Relaxed structures: Cmcm ZrGe2(010) on R-3m PtCoO2(0001)

7 cells of ZrGe2(010) on 15 of PtCoO2(0001), with [201] along [2-1-10]; the film is strained by +3.4% and −0.7% in the plane and −0.9% along its normal. The learned potential PET-MAD placed the film on the substrate, for up to three pairs of terminations. DFT then relaxed up to 6 Å on each side of the interface, with the rest of the substrate held and the rest of the film rigid, and the same atoms of each slab alone.

The strained slab of Cmcm ZrGe2(010) alone (56 Ge and 28 Zr atoms), relaxed in r2SCAN+rVV10:
84
Lattice="-4.223 -7.3145 0 9.8538 -7.3145 0 0 0 25.6" pbc="T T F"
Ge 5.126 -13.182 6.479
Ge 5.626 -10.568 6.527
Ge 2.914 -10.047 6.479
Ge 0.197 -9.523 6.527
Ge 8.844 -8.478 6.527
Ge 6.132 -7.957 6.479
Ge 3.414 -7.433 6.527
Ge 0.702 -6.912 6.479
Ge -2.015 -6.388 6.527
Ge 6.632 -5.343 6.527
Ge 3.919 -4.822 6.479
Ge 1.202 -4.298 6.527
Ge -1.51 -3.777 6.479
Ge 1.707 -1.688 6.479
Zr 6.734 -12.137 8.79
Zr 1.305 -11.092 8.79
Zr 4.522 -9.002 8.79
Zr -0.908 -7.957 8.79
Zr 7.74 -6.912 8.79
Zr 2.31 -5.867 8.79
Zr 0.098 -2.733 8.79
Ge 4.02 -11.615 9.268
Ge 7.237 -9.525 9.268
Ge 1.808 -8.48 9.268
Ge -3.622 -7.435 9.268
Ge 5.025 -6.39 9.268
Ge -0.405 -5.345 9.268
Ge 2.813 -3.255 9.268
Ge 5.126 -13.182 11.121
Ge 2.914 -10.047 11.121
Ge 6.132 -7.957 11.121
Ge 0.702 -6.912 11.121
Ge 3.92 -4.823 11.121
Ge -1.51 -3.778 11.121
Ge 1.708 -1.688 11.121
Zr 5.629 -10.57 11.832
Zr 0.199 -9.525 11.832
Zr 8.847 -8.48 11.832
Zr 3.417 -7.435 11.832
Zr -2.013 -6.39 11.832
Zr 6.635 -5.345 11.832
Zr 1.205 -4.3 11.832
Ge 6.731 -12.14 14.008
Ge 4.02 -11.615 14.007
Ge 1.302 -11.095 14.008
Ge 7.238 -9.526 14.007
Ge 4.519 -9.005 14.008
Ge 1.808 -8.481 14.007
Ge -0.91 -7.96 14.008
Ge -3.621 -7.436 14.007
Ge 7.737 -6.916 14.008
Ge 5.026 -6.391 14.007
Ge 2.307 -5.871 14.008
Ge -0.404 -5.346 14.007
Ge 2.814 -3.256 14.007
Ge 0.095 -2.736 14.008
Zr 5.122 -13.183 16.152
Zr 2.91 -10.048 16.152
Zr 6.127 -7.958 16.152
Zr 0.698 -6.913 16.152
Zr 3.915 -4.823 16.152
Zr -1.514 -3.778 16.152
Zr 1.703 -1.688 16.152
Ge 5.628 -10.571 16.941
Ge 0.198 -9.526 16.941
Ge 8.845 -8.482 16.941
Ge 3.416 -7.437 16.941
Ge -2.014 -6.392 16.941
Ge 6.633 -5.347 16.941
Ge 1.204 -4.302 16.941
Zr 4.018 -11.617 18.966
Zr 7.236 -9.527 18.966
Zr 1.806 -8.482 18.966
Zr -3.623 -7.437 18.966
Zr 5.024 -6.392 18.966
Zr -0.406 -5.347 18.966
Zr 2.812 -3.257 18.966
Ge 6.734 -12.139 19.063
Ge 1.305 -11.095 19.063
Ge 4.522 -9.005 19.063
Ge -0.907 -7.96 19.063
Ge 7.74 -6.915 19.063
Ge 2.31 -5.87 19.063
Ge 0.098 -2.735 19.063
